Relaxed structures from a DFT study of these cases:
- an O vacancy with added H near the interface of SiO2 on the polar faces of 4H-SiC
- an O vacancy near the interface of SiO2 on the polar faces of 4H-SiC

They can include metastable forms and reference structures, such as a clean host or a free molecule. Learned potentials proposed many of the starting structures, and made any amorphous part.

A periodic cell (C91H9O62Si120, charge -1), relaxed in r2SCAN:
282
Lattice="11.0972 0 0 -0.4268 11.089 0 -0.8096 0.6209 25.9901" pbc="T T T"
C 4.06 4.629 0.495
C 4.932 1.629 0.636
C 3.171 7.62 0.619
C 7.961 1.035 0.724
C 1.886 2.376 0.748
C 0.971 5.296 0.717
C 6.158 6.856 0.688
C 8.277 9.019 0.692
C 2.318 10.554 0.748
C 10.851 0.105 0.751
C 10.014 3.046 0.772
C 7.034 3.884 0.764
C 9.182 6.06 0.808
C 0.184 8.283 0.792
C 5.304 9.809 0.773
Si 3.626 2.892 1.228
Si 2.754 5.848 1.164
Si 6.597 2.169 1.339
Si 5.739 5.123 1.286
Si 7.854 7.314 1.347
Si 4.879 8.079 1.327
Si 1.896 8.812 1.337
Si 7.034 10.314 1.264
Si 1.46 0.655 1.371
Si 0.606 3.573 1.375
Si 8.738 4.311 1.384
Si -0.225 6.579 1.429
Si 9.985 9.493 1.37
Si 4.035 11.036 1.354
Si 9.634 1.359 1.486
C 2.753 5.838 3.113
C 1.472 0.662 3.247
C 6.598 2.144 3.223
C 3.623 2.893 3.151
C 0.621 3.603 3.249
C 5.732 5.105 3.182
C 7.879 7.312 3.225
C 4.882 8.065 3.206
C 1.909 8.799 3.221
C 10.004 9.514 3.248
C 7.038 10.305 3.18
C 4.038 11.03 3.229
C 9.606 1.382 3.318
C 8.739 4.349 3.252
C -0.218 6.566 3.279
Si 5.314 3.38 3.836
Si 2.343 4.121 3.814
Si 4.452 6.333 3.817
Si 1.501 7.066 3.847
Si 6.596 8.564 3.833
Si 6.175 0.423 3.856
Si 3.189 1.172 3.851
Si 0.215 1.89 3.913
Si 8.302 2.626 3.885
Si 10.449 4.838 3.887
Si 7.442 5.587 3.85
Si 9.586 7.798 3.885
Si 3.611 9.3 3.861
Si 0.624 10.021 3.876
Si 8.731 10.745 3.893
C 6.178 0.411 5.743
C 3.192 1.167 5.748
C 5.319 3.374 5.732
C 2.347 4.122 5.719
C 7.448 5.589 5.737
C 4.46 6.334 5.716
C 1.5 7.069 5.74
C 6.597 8.558 5.727
C 3.615 9.297 5.75
C 0.211 1.892 5.782
C 8.304 2.625 5.76
C 10.449 4.844 5.762
C 9.591 7.802 5.763
C 0.63 10.024 5.766
C 8.732 10.749 5.768
Si 1.491 0.663 6.404
Si 9.59 1.39 6.383
Si 6.593 2.132 6.378
Si 3.616 2.891 6.378
Si 0.646 3.624 6.38
Si 8.733 4.354 6.375
Si 5.737 5.103 6.362
Si 2.769 5.839 6.38
Si -0.21 6.573 6.374
Si 7.871 7.32 6.364
Si 4.892 8.057 6.367
Si 1.916 8.794 6.392
Si 10.019 9.527 6.4
Si 7.023 10.271 6.396
Si 4.045 11.02 6.391
C 9.593 1.388 8.245
C 8.739 4.352 8.245
C 5.736 5.105 8.24
C -0.203 6.579 8.246
C 7.872 7.325 8.234
C 1.493 0.667 8.288
C 6.591 2.122 8.252
C 3.617 2.889 8.264
C 0.653 3.626 8.254
C 2.768 5.839 8.275
C 4.896 8.053 8.252
C 1.92 8.795 8.277
C 10.025 9.532 8.276
C 7.027 10.273 8.278
C 4.046 11.017 8.278
Si 9.171 6.107 8.835
Si 7.89 0.914 8.913
Si 4.884 1.656 8.933
Si 1.921 2.398 8.925
Si 10.047 3.103 8.854
Si 7.001 3.849 8.856
Si 4.044 4.604 8.919
Si 1.062 5.343 8.913
Si 6.174 6.824 8.895
Si 3.201 7.563 8.919
Si 0.211 8.301 8.909
Si 8.31 9.04 8.911
Si 5.319 9.773 8.92
Si 2.35 10.522 8.937
Si -0.65 11.263 8.913
C 10.061 3.093 10.713
C 6.992 3.821 10.697
C 9.173 6.109 10.681
C 7.922 0.916 10.797
C 4.856 1.681 10.824
C 1.914 2.409 10.831
C 4.048 4.611 10.827
C 1.063 5.34 10.821
C 6.18 6.815 10.793
C 3.205 7.563 10.825
C 0.213 8.295 10.797
C 8.312 9.039 10.79
C 5.324 9.744 10.8
C 2.367 10.529 10.814
C -0.645 11.271 10.804
Si 8.728 4.339 11.116
Si 1.505 0.664 11.416
Si 9.601 1.419 11.448
Si 5.793 5.07 11.402
Si -0.246 6.561 11.401
Si 7.896 7.302 11.393
Si 1.923 8.813 11.425
Si 10.021 9.54 11.401
Si 7 10.304 11.448
Si 6.587 2.061 11.492
Si 3.61 2.9 11.492
Si 0.612 3.618 11.458
Si 2.777 5.843 11.458
Si 4.915 8.052 11.466
Si 4.142 11.031 11.528
C 8.759 4.338 12.842
C 1.489 0.678 13.282
C 5.829 5.08 13.296
C -0.27 6.535 13.305
C 7.918 7.261 13.298
C 1.892 8.787 13.306
C 10.042 9.556 13.278
C 7.099 10.209 13.33
Si 6.191 0.418 13.36
C 9.594 1.449 13.436
C 6.663 2.231 13.442
C 0.579 3.623 13.415
C 2.795 5.852 13.366
C 4.931 8.05 13.423
C 3.601 2.913 13.467
C 3.976 10.948 13.486
Si 7.657 5.434 13.814
Si 8.378 2.888 13.907
Si 10.216 4.798 13.86
Si 4.564 6.296 13.937
Si 1.433 7.068 13.898
Si 9.61 7.816 13.858
Si 0.64 10.043 13.895
Si 8.75 10.769 13.942
Si 3.17 1.145 13.993
Si 0.23 1.87 13.995
Si 5.363 3.412 13.99
Si 2.262 4.186 14.043
Si 6.682 8.512 13.978
Si 3.559 9.207 14.059
C 8.764 4.422 15.17
H 1.275 7.134 15.346
O 9.548 7.955 15.495
O 0.698 10.218 15.549
O 2.951 1.08 15.636
O 5.473 3.615 15.637
O 4.763 6.156 15.581
O 6.991 8.557 15.625
O 8.743 10.532 15.586
H 5.841 0.592 15.749
O 0.411 1.657 15.668
O 1.999 4.472 15.668
O 3.332 8.912 15.685
Si 8.491 9.016 16.138
Si 1.527 0.56 16.235
H 8.756 4.477 16.256
Si 5.151 4.909 16.549
H 10.344 1.739 17.061
Si 2.371 5.121 17.108
O 2.404 6.737 17.136
Si 3.054 8.227 17.134
Si 6.127 0.784 17.167
O 7.385 1.794 17.311
O 3.85 4.571 17.457
O 6.237 5.276 17.691
O 8.758 8.972 17.712
O 4.503 8.156 17.844
O 6.03 10.399 17.79
O 1.207 11.511 17.843
O 4.832 1.463 17.878
O 9.964 1.553 17.934
O 2.067 9.101 18.082
O 1.45 4.569 18.325
Si 8.553 2.161 18.372
O 8.662 3.78 18.548
Si 5.557 9.085 18.621
O 8.915 6.49 18.706
Si 8.375 8.004 18.939
Si 1.463 10.329 18.945
O 6.764 8.098 19.047
Si 4.498 2.25 19.251
O 2.928 2.603 19.335
Si 5.832 5.074 19.284
O 5.417 3.53 19.506
Si 8.65 5.093 19.497
Si 1.819 3.714 19.663
H 4.795 5.993 19.744
O 0.049 10.025 19.659
O 8.118 1.442 19.765
O 4.873 9.636 19.964
O 0.462 3.015 20.207
O 7.183 5.268 20.16
O 2.49 10.662 20.181
O 9.031 8.595 20.284
O 4.894 1.222 20.427
O 9.749 4.893 20.662
Si 4.034 10.782 20.703
Si 10.072 9.704 20.819
O 2.379 4.668 20.88
Si 8.633 1.169 21.267
Si -0.574 3.623 21.306
O 9.236 11.004 21.305
O 9.46 2.493 21.727
O 1.028 6.716 21.761
O -0.253 9.046 22.085
O 7.322 0.913 22.202
Si 1.612 5.26 22.184
O 4.505 10.621 22.249
O 0.362 4.238 22.506
Si 0.174 7.657 22.765
Si 5.604 11.505 23.071
O 9.947 6.811 23.205
O 2.509 5.508 23.511
O 5.206 1.561 23.824
O 1.13 7.928 24.049
O 8.831 4.458 24.089
O 4.098 3.698 24.21
O 9.768 2.029 24.308
O 5.069 5.987 24.296
O 3.93 8.177 24.26
O 6.67 8.245 24.266
O 2.388 10.116 24.326
O 8.705 10.373 24.322
O 6.159 10.653 24.314
O -0.003 11.231 24.323
O 2.612 1.583 24.359
Si 9.583 5.877 24.468
Si 3.668 5.173 24.601
Si 4.066 2.203 24.745
Si 5.316 7.509 24.813
Si 2.438 8.562 24.764
Si 7.315 9.665 24.833
Si 1.496 11.316 24.899
Si 9.631 11.622 24.88
Si 8.799 3.119 25.037
O 7.446 2.138 25.313
O -0.098 5.667 25.274
O 8.536 6.757 25.348
H 0.995 3.008 25.643
H 6.257 4.492 25.66
H -0.644 8.857 25.687
H 4.462 10.441 25.671

A periodic cell (C91H9O62Si120, net moment 1 μB), relaxed in r2SCAN:
282
Lattice="11.0972 0 0 -0.4268 11.089 0 -0.8096 0.6209 25.9901" pbc="T T T"
C 4.071 4.623 0.491
C 4.946 1.621 0.63
C 3.182 7.615 0.62
C 7.973 1.031 0.725
C 0.983 5.291 0.722
C 6.168 6.851 0.691
C 8.285 9.017 0.691
C 10.864 0.096 0.762
C 1.896 2.369 0.751
C 10.024 3.041 0.78
C 7.044 3.879 0.769
C 9.193 6.056 0.811
C 0.194 8.276 0.797
C 5.318 9.804 0.77
C 2.33 10.549 0.751
Si 3.638 2.885 1.22
Si 2.765 5.842 1.161
Si 6.607 2.163 1.337
Si 5.748 5.118 1.284
Si 7.863 7.311 1.344
Si 4.889 8.074 1.324
Si 1.906 8.807 1.335
Si 7.045 10.31 1.261
Si 1.471 0.649 1.374
Si 0.617 3.567 1.375
Si 8.747 4.306 1.385
Si -0.215 6.574 1.43
Si 9.993 9.485 1.371
Si 4.047 11.031 1.35
Si 9.645 1.352 1.486
C 2.762 5.83 3.117
C 6.605 2.138 3.226
C 3.632 2.885 3.151
C 5.738 5.099 3.186
C 7.885 7.307 3.227
C 4.889 8.06 3.208
C 1.916 8.793 3.224
C 7.045 10.3 3.182
C 4.047 11.024 3.231
C 1.48 0.655 3.253
C 9.612 1.375 3.322
C 0.63 3.596 3.254
C 8.746 4.344 3.257
C -0.211 6.559 3.283
C 10.01 9.507 3.253
Si 3.197 1.166 3.848
Si 5.32 3.374 3.834
Si 2.352 4.112 3.813
Si 7.448 5.582 3.847
Si 4.459 6.328 3.816
Si 1.508 7.059 3.845
Si 6.602 8.559 3.829
Si 6.182 0.417 3.853
Si 0.221 1.883 3.913
Si 8.309 2.619 3.883
Si 10.456 4.831 3.885
Si 9.592 7.791 3.883
Si 3.618 9.294 3.857
Si 0.63 10.013 3.873
Si 8.737 10.738 3.891
C 6.181 0.404 5.747
C 5.324 3.368 5.736
C 2.354 4.112 5.727
C 7.452 5.582 5.739
C 4.465 6.33 5.722
C 1.504 7.06 5.742
C 6.601 8.553 5.73
C 3.196 1.16 5.753
C 0.212 1.884 5.788
C 8.307 2.618 5.764
C 10.453 4.836 5.764
C 9.595 7.793 5.765
C 3.619 9.291 5.753
C 0.633 10.016 5.768
C 8.735 10.741 5.772
Si 1.493 0.655 6.398
Si 9.589 1.382 6.382
Si 6.596 2.125 6.374
Si 3.624 2.879 6.382
Si 0.651 3.615 6.376
Si 8.737 4.348 6.368
Si 5.74 5.098 6.357
Si 2.774 5.83 6.377
Si -0.206 6.565 6.367
Si 7.874 7.314 6.359
Si 4.895 8.054 6.367
Si 1.919 8.785 6.385
Si 10.021 9.518 6.394
Si 7.026 10.265 6.391
Si 4.048 11.013 6.386
C 8.74 4.345 8.245
C 5.736 5.099 8.242
C -0.203 6.57 8.244
C 7.872 7.319 8.235
C 1.491 0.657 8.289
C 9.588 1.379 8.254
C 6.591 2.115 8.258
C 3.625 2.873 8.283
C 0.655 3.616 8.255
C 2.77 5.829 8.277
C 4.897 8.051 8.264
C 1.918 8.785 8.277
C 10.023 9.523 8.278
C 7.025 10.267 8.284
C 4.046 11.009 8.284
Si 10.048 3.095 8.848
Si 7.002 3.847 8.839
Si 9.172 6.101 8.827
Si 7.884 0.906 8.915
Si 4.893 1.639 8.94
Si 1.921 2.389 8.922
Si 4.044 4.596 8.918
Si 1.063 5.335 8.909
Si 6.174 6.819 8.891
Si 3.199 7.553 8.916
Si 0.209 8.289 8.9
Si 8.309 9.032 8.901
Si 5.319 9.771 8.922
Si 2.344 10.511 8.916
Si -0.653 11.254 8.907
C 10.058 3.083 10.709
C 6.992 3.837 10.691
C 9.171 6.106 10.676
C 7.887 0.91 10.826
C 1.917 2.397 10.828
C 4.047 4.596 10.828
C 1.06 5.332 10.819
C 6.175 6.816 10.791
C 3.203 7.554 10.823
C 0.205 8.283 10.792
C 8.309 9.029 10.794
C 5.319 9.769 10.829
C 2.341 10.511 10.806
C -0.657 11.261 10.8
C 4.89 1.637 10.874
Si 8.74 4.342 11.109
Si 1.485 0.662 11.41
Si 5.779 5.08 11.402
Si -0.25 6.55 11.402
Si 7.893 7.286 11.395
Si 1.908 8.787 11.422
Si 10.025 9.529 11.4
Si 7.035 10.262 11.436
Si 9.596 1.413 11.452
Si 6.615 2.153 11.459
Si 3.609 2.888 11.505
Si 0.611 3.609 11.451
Si 2.772 5.831 11.459
Si 4.909 8.045 11.472
Si 4.036 10.984 11.492
C 8.744 4.326 12.834
C 1.492 0.662 13.267
C 5.821 5.066 13.288
C -0.281 6.523 13.306
C 7.911 7.255 13.293
C 1.888 8.784 13.297
C 10.029 9.544 13.271
C 7.044 10.253 13.313
C 9.594 1.44 13.43
C 6.63 2.171 13.393
C 0.569 3.612 13.397
C 2.787 5.845 13.366
C 4.924 8.037 13.421
C 4.033 10.964 13.425
C 3.587 2.907 13.468
Si 7.644 5.424 13.812
Si 8.365 2.866 13.892
Si 10.204 4.78 13.856
Si 4.556 6.281 13.944
Si 1.425 7.062 13.898
Si 9.602 7.805 13.868
Si 0.628 10.033 13.891
Si 8.742 10.764 13.929
Si 6.206 0.406 13.974
Si 3.176 1.133 13.976
Si 0.239 1.86 13.98
Si 5.35 3.397 13.981
Si 2.243 4.18 14.04
Si 6.671 8.51 13.965
Si 3.561 9.2 14.048
C 8.733 4.395 15.159
H 1.25 7.15 15.34
H 6.233 0.396 15.445
O 9.534 7.952 15.502
O 0.68 10.205 15.538
O 2.979 1.011 15.612
O 0.46 1.657 15.638
O 5.476 3.596 15.618
O 1.942 4.464 15.65
O 4.764 6.131 15.579
O 6.988 8.553 15.599
O 8.736 10.523 15.562
O 3.318 8.927 15.667
Si 8.476 9.019 16.141
Si 1.546 0.535 16.23
H 8.717 4.444 16.245
Si 5.122 4.87 16.552
H 10.457 1.905 16.94
Si 2.322 5.121 17.09
O 2.376 6.733 17.075
Si 3.016 8.222 17.114
O 7.478 1.772 17.402
O 3.794 4.541 17.42
O 5.932 10.338 17.582
O 6.189 5.219 17.711
O 8.72 9.007 17.716
O 10.121 1.76 17.838
O 4.455 8.108 17.833
O 1.217 11.486 17.832
O 4.864 1.529 17.953
Si 6.349 0.812 18.112
O 2.022 9.076 18.066
O 1.377 4.624 18.307
Si 8.711 2.279 18.358
O 8.707 3.896 18.53
Si 5.499 9.088 18.552
O 8.889 6.572 18.784
Si 1.424 10.3 18.945
O 6.71 8.137 19.037
Si 8.324 8.079 18.975
Si 4.364 2.31 19.302
O 2.788 2.622 19.253
Si 5.768 5.101 19.313
Si 8.621 5.16 19.541
O 5.25 3.604 19.62
Si 1.723 3.756 19.643
O -0.011 10.025 19.628
H 4.774 6.088 19.717
O 8.407 1.555 19.778
O 4.824 9.76 19.844
O 0.362 3.093 20.216
O 7.134 5.27 20.166
O 2.421 10.594 20.211
O 8.928 8.722 20.318
O 4.646 1.304 20.537
O 9.677 4.955 20.744
Si 3.964 10.807 20.707
Si 10.058 9.748 20.846
O 2.349 4.676 20.854
Si 8.708 1.232 21.323
Si -0.615 3.697 21.372
O 9.315 11.074 21.403
O 1.051 6.74 21.758
O 9.456 2.566 21.865
O 7.322 0.936 22.135
O -0.249 9.043 22.07
Si 1.631 5.283 22.18
O 4.548 10.585 22.208
O 0.37 4.29 22.536
Si 0.185 7.666 22.764
Si 5.624 11.5 23.031
O 9.963 6.818 23.211
O 2.549 5.516 23.492
O 5.205 1.537 23.796
O 8.848 4.459 24.1
O 1.139 7.939 24.051
O 4.123 3.691 24.208
O 9.789 2.023 24.341
O 5.096 5.98 24.302
O 3.942 8.166 24.262
O 6.682 8.244 24.271
O 2.415 10.118 24.332
O 8.73 10.362 24.332
O 6.197 10.661 24.275
O 0.014 11.219 24.33
O 2.621 1.584 24.361
Si 9.6 5.879 24.471
Si 3.693 5.168 24.593
Si 4.084 2.192 24.731
Si 5.331 7.504 24.813
Si 2.453 8.56 24.763
Si 7.33 9.665 24.826
Si 1.513 11.313 24.9
Si 9.651 11.611 24.891
Si 8.81 3.118 25.044
O 7.45 2.142 25.314
O -0.081 5.666 25.28
O 8.553 6.759 25.353
H 1.002 2.999 25.646
H 6.268 4.488 25.664
H -0.636 8.85 25.692
H 4.477 10.437 25.667

A periodic cell (C91H9O62Si120, charge -1), relaxed in r2SCAN:
282
Lattice="11.0972 0 0 -0.4268 11.089 0 -0.8096 0.6209 25.9901" pbc="T T T"
C 4.061 4.615 0.496
C 4.938 1.616 0.64
C 3.171 7.61 0.619
C 7.965 1.024 0.733
C 0.974 5.285 0.723
C 6.158 6.844 0.691
C 8.277 9.011 0.69
C 10.854 0.098 0.752
C 1.891 2.366 0.758
C 10.018 3.033 0.776
C 7.038 3.873 0.771
C 9.186 6.051 0.815
C 0.188 8.273 0.799
C 5.309 9.799 0.777
C 2.321 10.545 0.756
Si 3.632 2.88 1.232
Si 2.758 5.836 1.166
Si 6.601 2.158 1.345
Si 5.74 5.111 1.286
Si 7.856 7.305 1.346
Si 4.881 8.068 1.327
Si 1.901 8.803 1.342
Si 7.039 10.304 1.268
Si 1.463 0.645 1.377
Si 0.61 3.562 1.381
Si 8.743 4.3 1.387
Si -0.22 6.57 1.434
Si 9.987 9.485 1.369
Si 4.04 11.026 1.359
Si 9.639 1.349 1.49
C 2.763 5.827 3.123
C 6.606 2.136 3.233
C 3.633 2.882 3.161
C 5.739 5.095 3.19
C 7.886 7.304 3.229
C 4.89 8.056 3.213
C 1.918 8.79 3.23
C 7.046 10.297 3.189
C 4.047 11.021 3.239
C 1.48 0.653 3.257
C 9.615 1.373 3.326
C 0.631 3.593 3.26
C 8.748 4.339 3.26
C -0.208 6.556 3.286
C 10.012 9.507 3.252
Si 5.323 3.371 3.845
Si 2.355 4.11 3.823
Si 4.463 6.326 3.825
Si 6.604 8.556 3.837
Si 6.184 0.414 3.864
Si 3.199 1.163 3.86
Si 0.224 1.879 3.923
Si 8.311 2.616 3.892
Si 10.459 4.828 3.893
Si 7.451 5.578 3.853
Si 1.512 7.057 3.853
Si 9.595 7.79 3.886
Si 3.621 9.292 3.868
Si 0.633 10.011 3.881
Si 8.74 10.736 3.899
C 5.334 3.367 5.747
C 2.365 4.11 5.736
C 7.462 5.58 5.744
C 4.476 6.33 5.73
C 1.516 7.06 5.748
C 6.611 8.552 5.736
C 6.19 0.404 5.756
C 3.206 1.159 5.763
C 0.222 1.882 5.797
C 8.316 2.616 5.772
C 10.463 4.834 5.771
C 9.606 7.793 5.767
C 3.63 9.292 5.762
C 0.644 10.016 5.774
C 8.745 10.741 5.779
Si 1.505 0.654 6.414
Si 9.599 1.381 6.396
Si 6.606 2.124 6.392
Si 3.636 2.878 6.4
Si 0.662 3.614 6.389
Si 8.748 4.346 6.38
Si 5.752 5.097 6.372
Si 2.786 5.83 6.39
Si -0.194 6.565 6.376
Si 7.886 7.313 6.367
Si 4.908 8.055 6.381
Si 1.931 8.787 6.398
Si 10.034 9.518 6.403
Si 7.036 10.265 6.405
Si 4.06 11.014 6.404
C -0.183 6.571 8.248
C 7.891 7.319 8.237
C 1.512 0.659 8.302
C 9.604 1.379 8.265
C 6.608 2.116 8.273
C 3.645 2.873 8.299
C 0.674 3.615 8.264
C 8.757 4.344 8.254
C 5.756 5.099 8.254
C 2.79 5.83 8.286
C 4.916 8.056 8.274
C 1.94 8.79 8.287
C 10.043 9.525 8.281
C 7.042 10.27 8.294
C 4.066 11.014 8.3
Si 9.192 6.101 8.835
Si 7.901 0.909 8.939
Si 1.942 2.39 8.944
Si 10.068 3.095 8.863
Si 7.02 3.844 8.865
Si 4.065 4.597 8.938
Si 1.084 5.335 8.919
Si 6.194 6.821 8.903
Si 3.22 7.556 8.931
Si 0.231 8.291 8.909
Si 8.329 9.033 8.909
Si 5.338 9.778 8.946
Si 2.369 10.515 8.944
Si -0.632 11.256 8.922
Si 4.915 1.64 8.975
C 10.085 3.085 10.718
C 7.016 3.833 10.716
C 9.198 6.104 10.679
C 7.908 0.915 10.845
C 1.947 2.401 10.848
C 4.074 4.6 10.843
C 1.088 5.332 10.823
C 6.201 6.822 10.796
C 3.23 7.56 10.832
C 0.236 8.285 10.793
C 8.338 9.03 10.787
C 5.345 9.782 10.847
C 2.378 10.521 10.835
C -0.628 11.266 10.808
C 4.917 1.644 10.912
Si 8.764 4.341 11.123
Si 1.515 0.667 11.439
Si 5.807 5.086 11.421
Si -0.22 6.551 11.403
Si 7.922 7.29 11.396
Si 1.938 8.795 11.439
Si 10.053 9.531 11.4
Si 9.619 1.415 11.468
Si 6.639 2.146 11.532
Si 3.639 2.895 11.545
Si 0.638 3.611 11.469
Si 2.8 5.836 11.47
Si 4.94 8.059 11.485
Si 7.063 10.265 11.461
Si 4.08 10.999 11.567
C 8.778 4.325 12.845
C 1.523 0.674 13.293
C 5.85 5.084 13.3
C -0.24 6.523 13.296
C 7.951 7.252 13.284
C 1.924 8.793 13.31
C 10.07 9.544 13.26
C 7.099 10.236 13.309
C 9.619 1.441 13.428
C 0.599 3.616 13.413
C 2.818 5.855 13.37
C 4.962 8.06 13.418
C 6.664 2.168 13.47
C 3.621 2.923 13.511
C 4.087 10.984 13.508
Si 7.679 5.43 13.817
Si 9.645 7.804 13.846
Si 8.393 2.87 13.917
Si 10.237 4.787 13.863
Si 4.586 6.313 13.939
Si 1.459 7.07 13.901
Si 0.657 10.039 13.901
Si 8.775 10.757 13.92
Si 3.214 1.143 14.036
Si 0.25 1.864 13.997
Si 5.397 3.413 14.038
Si 6.724 8.516 13.964
Si 2.276 4.191 14.055
Si 3.601 9.224 14.067
Si 6.315 0.367 14.229
C 8.781 4.414 15.167
H 1.278 7.144 15.342
O 9.607 7.934 15.477
O 0.66 10.202 15.55
O 5.592 3.791 15.639
O 4.763 6.26 15.58
O 7.069 8.52 15.594
O 8.808 10.51 15.551
O 2.896 1.034 15.653
O 0.382 1.655 15.664
O 1.971 4.489 15.662
O 3.335 8.944 15.679
H 5.078 1.602 15.791
Si 8.556 9.006 16.12
Si 1.47 0.544 16.252
H 8.768 4.465 16.253
Si 5.164 5.031 16.568
Si 5.987 0.862 16.752
H 10.227 1.739 17.019
O 7.286 1.82 17.138
Si 2.358 5.151 17.097
O 2.383 6.763 17.1
Si 3.019 8.257 17.128
O 5.873 10.399 17.34
O 3.847 4.617 17.411
O 6.196 5.432 17.737
O 8.859 8.981 17.684
O 1.559 0.429 17.857
O 9.835 1.569 17.886
O 4.425 8.204 17.902
O 4.876 1.298 17.982
O 1.973 9.109 18.023
Si 8.388 2.152 18.268
O 1.437 4.614 18.315
Si 5.548 9.244 18.422
O 8.513 3.776 18.494
O 8.829 6.492 18.653
Si 8.35 8.03 18.884
O 6.756 8.256 18.883
Si 1.439 10.327 18.939
Si 4.505 2.237 19.212
O 2.933 2.645 19.223
Si 5.794 5.097 19.31
O 5.434 3.531 19.4
Si 8.582 5.088 19.444
Si 1.82 3.716 19.622
O 7.999 1.427 19.684
O 0.044 10.018 19.688
H 4.735 5.961 19.824
O 5.035 9.938 19.779
O 2.523 10.618 20.13
O 0.466 2.997 20.154
O 7.149 5.292 20.183
O 9.007 8.563 20.255
O 4.747 1.363 20.558
O 9.734 4.873 20.557
Si 4.06 10.864 20.639
Si 10.027 9.688 20.801
O 2.365 4.65 20.867
Si 8.568 1.164 21.172
Si -0.601 3.606 21.221
O 9.165 10.989 21.235
O 9.424 2.477 21.63
O 1.025 6.71 21.764
O -0.312 9.034 22.087
O 7.296 0.924 22.167
Si 1.583 5.233 22.163
O 4.532 10.57 22.177
O 0.311 4.227 22.445
Si 0.161 7.654 22.755
Si 5.591 11.473 23.025
O 9.947 6.792 23.209
O 2.478 5.445 23.508
O 5.175 1.498 23.817
O 1.125 7.937 24.039
O 8.822 4.449 24.101
O 4.136 3.681 24.221
O 9.758 2.018 24.295
O 5.048 5.981 24.291
O 3.927 8.176 24.263
O 6.672 8.223 24.276
O 2.395 10.12 24.336
O 8.709 10.357 24.327
O 6.163 10.631 24.275
O -0.002 11.222 24.329
O 2.596 1.593 24.378
Si 9.586 5.863 24.471
Si 3.657 5.149 24.589
Si 4.071 2.183 24.741
Si 5.309 7.497 24.811
Si 2.434 8.56 24.759
Si 7.311 9.654 24.822
Si 1.495 11.315 24.904
Si 9.628 11.613 24.873
Si 8.796 3.105 25.037
O 7.442 2.126 25.322
O -0.094 5.652 25.281
O 8.549 6.751 25.357
H 1.001 2.999 25.653
H 6.258 4.48 25.667
H -0.637 8.846 25.694
H 4.471 10.436 25.675
